Relaxed surfaces of CdInZnCu3 (R3m)

Miller indices refer to the conventional cell with roughly a = 5.0 Å, c = 12.1 Å. A slab's termination, or an adsorbate's site, needn't be the most stable one. Unless it was free, the lattice is the bulk crystal's, which may come from another functional.

A (10-11) slab (2 Cd, 6 Cu, 2 In and 2 Zn atoms), relaxed in r2SCAN with the first 6 atoms held:
12
Lattice="4.9632 0 0 -2.3795 4.3556 0 0 0 21.0701" pbc="T T F"
Zn 1.256 2.199 5.83
Cu 2.453 0.047 6.093
Cu 3.719 2.181 6.093
Cd -2.373 4.352 7.485
Cu 0.083 2.895 8.001
In 2.553 1.43 8.51
Cu 0.092 1.409 9.991
Cu 1.391 3.599 9.991
Zn -1.104 3.599 10.079
Cd 2.623 1.388 11.84
Cu -2.33 4.326 12.076
In 0.189 2.832 12.513

A (10-11) slab (2 Cd, 6 Cu, 2 In and 2 Zn atoms), relaxed in r2SCAN with the first 6 atoms held:
12
Lattice="4.9632 0 0 -2.3795 4.3556 0 0 0 21.0701" pbc="T T F"
In 0.168 2.844 6.022
Cu -2.311 4.315 6.464
Cd 2.614 1.393 6.717
Cu 0.083 1.423 8.51
Zn -1.11 3.603 8.508
Cu 1.375 3.6 8.51
In 2.556 1.428 9.918
Cu 0.131 2.866 10.528
Cd 4.953 0.006 11.249
Cu 2.457 0.044 12.419
Cu 3.723 2.178 12.419
Zn 1.272 2.19 12.684

A (10-11) slab with CH3 added as an adsorbate (1 C, 2 Cd, 6 Cu, 3 H, 2 In and 2 Zn atoms), relaxed in r2SCAN with the first 6 atoms held:
16
Lattice="4.9632 0 0 -2.3795 4.3556 0 0 0 21.0701" pbc="T T F"
In 0.168 2.844 6.022
Cu -2.311 4.315 6.464
Cd 2.614 1.393 6.717
Cu 0.083 1.423 8.51
Zn -1.11 3.603 8.508
Cu 1.375 3.6 8.51
In 2.557 1.428 9.946
Cu 0.116 2.876 10.574
Cd 4.96 0.003 11.205
Cu 2.454 0.036 12.478
Cu 3.73 2.186 12.478
Zn 1.257 2.201 12.637
C 2.59 1.411 14.24
H 2.625 0.363 14.573
H 3.53 1.876 14.572
H 1.798 1.885 14.83
